Relaxed crystal structures

KBS2 (R-3c), relaxed in r2SCAN:
{"group": "R-3c", "cell": {"a": 15.62, "c": 8.48}, "sites": [["K", "18e", 0.4509, 0, 0.25], ["B", "18e", 0.1152, 0, 0.25], ["S", "18e", 0.2286, 0, 0.25], ["S", "18e", 0.8806, 0, 0.25]]}

Cs4BS2I3 (P-62m), relaxed in r2SCAN:
{"group": "P-62m", "cell": {"a": 9.339, "c": 19.057}, "sites": [["B", "3f", 0.1932, 0, 0], ["S", "3f", 0.3818, 0, 0], ["S", "3f", 0.7979, 0, 0], ["Cs", "4h", "1/3", "2/3", 0.1163], ["Cs", "2e", 0, 0, 0.1638], ["I", "6i", 0.6501, 0, 0.2546], ["Cs", "6i", 0.3316, 0, 0.3767], ["I", "1b", 0, 0, 0.5], ["I", "2d", "1/3", "2/3", 0.5]]}

Cs4BS2I3 (P4/mmm), no spin, relaxed in r2SCAN:
{"group": "P4/mmm", "cell": {"a": 4.632, "c": 20.467}, "sites": [["B", "1a", 0, 0, 0], ["S", "2g", 0, 0, 0.0817], ["Cs", "2h", 0.5, 0.5, 0.1613], ["I", "2g", 0, 0, 0.2755], ["Cs", "2h", 0.5, 0.5, 0.3876], ["I", "1b", 0, 0, 0.5]]}

CsBS2 (I4/mcm), no spin, relaxed in r2SCAN:
{"group": "I4/mcm", "cell": {"a": 7.644, "c": 9.188}, "sites": [["Cs", "4a", 0, 0, 0.25], ["B", "4d", 0, 0.5, 0], ["S", "8h", 0.1548, 0.6548, 0]]}

Cs4BSe2I3 (P4/mmm), relaxed in r2SCAN:
{"group": "P4/mmm", "cell": {"a": 4.685, "c": 20.774}, "sites": [["B", "1a", 0, 0, 0], ["Se", "2g", 0, 0, 0.0867], ["Cs", "2h", 0.5, 0.5, 0.169], ["I", "2g", 0, 0, 0.2801], ["Cs", "2h", 0.5, 0.5, 0.3899], ["I", "1b", 0, 0, 0.5]]}

Cs4BSe2I3 (C2/m), no spin, relaxed in r2SCAN:
{"group": "C2/m", "cell": {"a": 6.601, "b": 6.607, "c": 20.38, "beta": 96.02}, "sites": [["B", "2a", 0, 0, 0], ["Se", "4i", 0.8644, 0, 0.0721], ["Cs", "4i", 0.3933, 0, 0.1598], ["I", "4i", 0.9268, 0, 0.2742], ["Cs", "4i", 0.4633, 0, 0.3869], ["I", "2c", 0, 0, 0.5]]}

Cs4BSe2I3 (C2/m), relaxed in r2SCAN:
{"group": "C2/m", "cell": {"a": 6.601, "b": 6.607, "c": 20.378, "beta": 96.04}, "sites": [["B", "2a", 0, 0, 0], ["Se", "4i", 0.8641, 0, 0.072], ["Cs", "4i", 0.393, 0, 0.1598], ["I", "4i", 0.9266, 0, 0.2741], ["Cs", "4i", 0.4632, 0, 0.3869], ["I", "2c", 0, 0, 0.5]]}

Cs4BTe2I3 (C2/m), relaxed in r2SCAN:
{"group": "C2/m", "cell": {"a": 6.668, "b": 6.722, "c": 20.991, "beta": 97.24}, "sites": [["B", "2a", 0, 0, 0], ["Te", "4i", 0.8329, 0, 0.0732], ["Cs", "4i", 0.3731, 0, 0.1722], ["I", "4i", 0.9134, 0, 0.2814], ["Cs", "4i", 0.4567, 0, 0.3906], ["I", "2c", 0, 0, 0.5]]}

NaBS2 (R-3c), relaxed in r2SCAN:
{"group": "R-3c", "cell": {"a": 15.096, "c": 7.471}, "sites": [["Na", "18e", 0.4626, 0, 0.25], ["B", "18e", 0.1181, 0, 0.25], ["S", "18e", 0.2353, 0, 0.25], ["S", "18e", 0.8765, 0, 0.25]]}

Cs4BSe2I3 (C2/m), relaxed in r2SCAN:
{"group": "C2/m", "cell": {"a": 9.942, "b": 5.589, "c": 19.034, "beta": 94.14}, "sites": [["B", "2a", 0, 0, 0], ["Se", "4i", 0.1271, 0, 0.0721], ["Cs", "4i", 0.4638, 0, 0.1589], ["I", "4i", 0.8072, 0, 0.2726], ["Cs", "4i", 0.1536, 0, 0.3863], ["I", "2d", 0, 0.5, 0.5]]}

Cs4BSe2I3 (P2/m), relaxed in r2SCAN:
{"group": "P2/m", "cell": {"a": 4.674, "b": 4.686, "c": 20.706, "beta": 92.84}, "sites": [["B", "1a", 0, 0, 0], ["Se", "2m", 0.9142, 0, 0.0838], ["Cs", "2n", 0.4303, 0.5, 0.1672], ["I", "2m", 0.9514, 0, 0.279], ["Cs", "2n", 0.4756, 0.5, 0.3893], ["I", "1c", 0, 0, 0.5]]}

Cs4BSe2I3 (P-62m), no spin, relaxed in r2SCAN:
{"group": "P-62m", "cell": {"a": 9.56, "c": 18.898}, "sites": [["B", "3f", 0.2002, 0, 0], ["Se", "3f", 0.3986, 0, 0], ["Se", "3f", 0.7872, 0, 0], ["Cs", "4h", "1/3", "2/3", 0.1245], ["Cs", "2e", 0, 0, 0.1673], ["I", "6i", 0.654, 0, 0.2587], ["Cs", "6i", 0.333, 0, 0.3783], ["I", "1b", 0, 0, 0.5], ["I", "2d", "1/3", "2/3", 0.5]]}
